Relaxed structures: I4/mmm In(101) on Fm-3m CrN(100)

7 cells of In(101) on 4 of CrN(100), with [10-1] along [011]; the film is strained by +3.6% and −0.4% in the plane and −2.5% along its normal. The learned potential PET-MAD placed the film on the substrate, for up to three pairs of terminations. DFT then relaxed up to 6 Å on each side of the interface, with the rest of the substrate held and the rest of the film rigid, and the same atoms of each slab alone.

The interface (Cr88In35N88), relaxed in r2SCAN+rVV10:
211
Lattice="-5.9706 0 0 -2.9853 -11.531 0 0 0 48" pbc="T T F"
N -7.463 -11.133 6.899
N -4.478 -11.133 6.899
Cr -5.971 -9.692 6.899
Cr -2.985 -9.692 6.899
N -7.463 -8.251 6.899
N -4.478 -8.251 6.899
Cr -5.971 -6.809 6.899
Cr -2.985 -6.809 6.899
N -4.478 -5.368 6.899
N -1.493 -5.368 6.899
Cr -5.971 -3.927 6.899
Cr -2.985 -3.927 6.899
N -4.478 -2.485 6.899
N -1.493 -2.485 6.899
Cr -5.971 -1.044 6.899
Cr -2.985 -1.044 6.899
Cr -7.463 -11.029 8.971
Cr -4.478 -11.029 8.971
N -5.971 -9.588 8.971
N -2.985 -9.588 8.971
Cr -7.463 -8.146 8.971
Cr -4.478 -8.146 8.971
N -5.971 -6.705 8.971
N -2.985 -6.705 8.971
Cr -4.478 -5.264 8.971
Cr -1.493 -5.264 8.971
N -5.971 -3.822 8.971
N -2.985 -3.822 8.971
Cr -4.478 -2.381 8.971
Cr -1.493 -2.381 8.971
N -5.971 -0.94 8.971
N -2.985 -0.94 8.971
N -7.463 -10.925 11.043
N -4.478 -10.925 11.043
Cr -5.971 -9.483 11.043
Cr -2.985 -9.483 11.043
N -7.463 -8.042 11.043
N -4.478 -8.042 11.043
Cr -5.971 -6.601 11.043
Cr -2.985 -6.601 11.043
N -4.478 -5.159 11.043
N -1.493 -5.159 11.043
Cr -5.971 -3.718 11.043
Cr -2.985 -3.718 11.043
N -4.478 -2.276 11.043
N -1.493 -2.276 11.043
Cr -5.971 -0.835 11.043
Cr -2.985 -0.835 11.043
Cr -7.463 -10.82 13.116
Cr -4.478 -10.82 13.116
N -5.971 -9.379 13.116
N -2.985 -9.379 13.116
Cr -7.463 -7.938 13.116
Cr -4.478 -7.938 13.116
N -5.971 -6.496 13.116
N -2.985 -6.496 13.116
Cr -4.478 -5.055 13.116
Cr -1.493 -5.055 13.116
N -5.971 -3.614 13.116
N -2.985 -3.614 13.116
Cr -4.478 -2.172 13.116
Cr -1.493 -2.172 13.116
N -5.971 -0.731 13.116
N -2.985 -0.731 13.116
N -7.463 -10.716 15.188
N -4.478 -10.716 15.188
Cr -5.971 -9.275 15.188
Cr -2.985 -9.275 15.188
N -7.463 -7.833 15.188
N -4.478 -7.833 15.188
Cr -5.971 -6.392 15.188
Cr -2.985 -6.392 15.188
N -4.478 -4.95 15.188
N -1.493 -4.95 15.188
Cr -5.971 -3.509 15.188
Cr -2.985 -3.509 15.188
N -4.478 -2.068 15.188
N -1.493 -2.068 15.188
Cr -5.971 -0.626 15.188
Cr -2.985 -0.626 15.188
Cr -7.463 -10.612 17.26
Cr -4.478 -10.612 17.26
N -5.971 -9.17 17.26
N -2.985 -9.17 17.26
Cr -7.463 -7.729 17.26
Cr -4.478 -7.729 17.26
N -5.971 -6.287 17.26
N -2.985 -6.287 17.26
Cr -4.478 -4.846 17.26
Cr -1.493 -4.846 17.26
N -5.971 -3.405 17.26
N -2.985 -3.405 17.26
Cr -4.478 -1.963 17.26
Cr -1.493 -1.963 17.26
N -5.971 -0.522 17.26
N -2.985 -0.522 17.26
N -7.463 -10.507 19.333
N -4.478 -10.507 19.333
Cr -5.971 -9.066 19.333
Cr -2.985 -9.066 19.333
N -7.463 -7.624 19.333
N -4.478 -7.624 19.333
Cr -5.971 -6.183 19.333
Cr -2.985 -6.183 19.333
N -4.478 -4.742 19.333
N -1.493 -4.742 19.333
Cr -5.971 -3.3 19.333
Cr -2.985 -3.3 19.333
N -4.478 -1.859 19.333
N -1.493 -1.859 19.333
Cr -5.971 -0.418 19.333
Cr -2.985 -0.418 19.333
Cr -7.463 -10.403 21.405
Cr -4.478 -10.403 21.405
N -5.971 -8.961 21.405
N -2.985 -8.961 21.405
Cr -7.463 -7.52 21.405
Cr -4.478 -7.52 21.405
N -5.971 -6.079 21.405
N -2.985 -6.079 21.405
Cr -4.478 -4.637 21.405
Cr -1.493 -4.637 21.405
N -5.971 -3.196 21.405
N -2.985 -3.196 21.405
Cr -4.478 -1.755 21.405
Cr -1.493 -1.755 21.405
N -5.971 -0.313 21.405
N -2.985 -0.313 21.405
N -7.464 -10.298 23.467
N -4.478 -10.298 23.461
Cr -5.97 -8.854 23.466
Cr -2.985 -8.854 23.466
N -7.463 -7.415 23.47
N -4.478 -7.415 23.453
Cr -5.969 -5.972 23.466
Cr -2.985 -5.972 23.466
N -4.477 -4.532 23.452
N -1.492 -4.533 23.469
Cr -5.969 -3.09 23.467
Cr -2.986 -3.09 23.467
N -4.477 -1.649 23.46
N -1.492 -1.65 23.467
Cr -5.97 -0.207 23.467
Cr -2.985 -0.207 23.467
Cr -7.463 -10.189 25.541
Cr -4.478 -10.182 25.537
Cr -7.463 -7.303 25.541
Cr -4.477 -7.301 25.535
Cr -4.477 -4.424 25.537
Cr -1.492 -4.421 25.539
Cr -4.477 -1.545 25.541
Cr -1.492 -1.537 25.538
N -5.974 -8.752 25.553
N -2.983 -8.752 25.553
N -5.973 -5.869 25.552
N -2.979 -5.869 25.554
N -5.973 -2.987 25.551
N -2.981 -2.987 25.552
N -5.97 -0.104 25.553
N -2.984 -0.104 25.554
Cr -5.97 -11.51 27.579
Cr -2.985 -11.51 27.578
N -7.466 -10.076 27.602
N -4.48 -10.068 27.584
Cr -5.961 -8.62 27.58
Cr -2.994 -8.621 27.579
N -7.46 -7.191 27.616
N -4.475 -7.188 27.557
Cr -5.954 -5.743 27.585
Cr -2.999 -5.744 27.586
N -4.477 -4.306 27.552
N -1.492 -4.306 27.616
Cr -5.959 -2.868 27.583
Cr -2.994 -2.868 27.583
N -4.475 -1.427 27.577
N -1.489 -1.421 27.606
In -7.511 -10.503 30.025
In -7.524 -7.355 29.999
In -1.523 -4.231 29.993
In -1.512 -1.088 30.018
In -4.517 -9.392 30.073
In -4.51 -2.239 30.088
In -4.535 -5.883 30.168
In -7.381 -7.337 33.044
In -1.416 -4.043 33.035
In -1.429 -0.751 33.048
In -7.386 -10.631 33.058
In -4.408 -8.976 33.066
In -4.383 -5.678 33.114
In -4.389 -2.399 33.08
In -5.516 -10.601 35.644
In -2.531 -8.954 35.644
In -5.516 -7.307 35.644
In -2.531 -5.659 35.644
In -5.516 -4.012 35.644
In -2.531 -2.365 35.644
In -5.516 -0.717 35.644
In -3.564 -10.609 38.205
In -6.549 -8.961 38.205
In -3.564 -7.314 38.205
In -6.549 -5.667 38.205
In -3.564 -4.02 38.205
In -6.549 -2.372 38.205
In -3.564 -0.725 38.205
In -7.586 -10.598 40.861
In -4.601 -8.951 40.861
In -7.586 -7.304 40.861
In -4.601 -5.657 40.861
In -1.616 -4.009 40.861
In -4.601 -2.362 40.861
In -1.616 -0.715 40.861

The strained slab of I4/mmm In(101) alone (In35), relaxed in r2SCAN+rVV10:
35
Lattice="-5.9706 0 0 -2.9853 -11.531 0 0 0 24" pbc="T T F"
In -8.489 -10.725 6.764
In -5.505 -9.076 6.766
In -2.514 -7.431 6.764
In -5.492 -5.783 6.768
In -2.503 -4.135 6.771
In -5.491 -2.489 6.768
In -2.513 -0.84 6.767
In -6.563 -10.726 9.459
In -3.576 -9.08 9.458
In -6.556 -7.432 9.46
In -3.567 -5.787 9.46
In -6.554 -4.137 9.461
In -3.574 -2.49 9.461
In -0.591 -0.842 9.459
In -4.663 -10.709 11.999
In -7.649 -9.061 11.999
In -4.663 -7.414 11.999
In -1.678 -5.767 11.999
In -4.663 -4.12 11.999
In -1.678 -2.472 11.999
In -4.663 -0.825 11.999
In -8.682 -10.716 14.56
In -5.696 -9.069 14.56
In -2.711 -7.422 14.56
In -5.696 -5.774 14.56
In -2.711 -4.127 14.56
In -5.696 -2.48 14.56
In -2.711 -0.833 14.56
In -6.733 -10.706 17.215
In -3.748 -9.059 17.215
In -6.733 -7.411 17.215
In -3.748 -5.764 17.215
In -6.733 -4.117 17.215
In -3.748 -2.469 17.215
In -0.763 -0.822 17.215
